Relaxed crystal structures

PaGeSe (I4/mmm), relaxed in r2SCAN+rVV10:
{"group": "I4/mmm", "cell": {"a": 3.969, "c": 16.588}, "sites": [["Pa", "4e", 0, 0, 0.1318], ["Ge", "4c", 0, 0.5, 0], ["Se", "4e", 0, 0, 0.3146]]}

ThGeSe (P4/nmm), relaxed in r2SCAN+rVV10:
{"group": "P4/nmm", "origin": 2, "cell": {"a": 4.04, "c": 8.863}, "sites": [["Th", "2c", 0.25, 0.25, 0.27], ["Ge", "2a", 0.75, 0.25, 0], ["Se", "2c", 0.25, 0.25, 0.6265]]}

ThGeSe (P21/m), relaxed in r2SCAN+rVV10:
{"group": "P2_1/m", "cell": {"a": 4.088, "b": 4.033, "c": 8.791, "beta": 90.79}, "sites": [["Th", "2e", 0.2403, 0.25, 0.2692], ["Ge", "2e", 0.7131, 0.25, 0.0015], ["Se", "2e", 0.2544, 0.25, 0.6269]]}

GeNbS (P4/nmm), relaxed in r2SCAN+rVV10:
{"group": "P4/nmm", "origin": 2, "cell": {"a": 3.564, "c": 7.663}, "sites": [["Nb", "2c", 0.25, 0.25, 0.2685], ["Ge", "2a", 0.75, 0.25, 0], ["S", "2c", 0.25, 0.25, 0.6208]]}

AcIrGe (P4/nmm), relaxed in r2SCAN+rVV10:
{"group": "P4/nmm", "origin": 2, "cell": {"a": 4.222, "c": 8.111}, "sites": [["Ac", "2c", 0.25, 0.25, 0.3083], ["Ir", "2a", 0.75, 0.25, 0], ["Ge", "2c", 0.25, 0.25, 0.8285]]}

LaIrGe (P4/nmm), relaxed in r2SCAN+rVV10:
{"group": "P4/nmm", "origin": 2, "cell": {"a": 4.19, "c": 7.435}, "sites": [["La", "2c", 0.25, 0.25, 0.3149], ["Ir", "2a", 0.75, 0.25, 0], ["Ge", "2c", 0.25, 0.25, 0.8066]]}

AcTcGe (P4/nmm), relaxed in r2SCAN+rVV10:
{"group": "P4/nmm", "origin": 2, "cell": {"a": 4.508, "c": 7.024}, "sites": [["Ac", "2c", 0.25, 0.25, 0.307], ["Tc", "2a", 0.75, 0.25, 0], ["Ge", "2c", 0.25, 0.25, 0.8296]]}
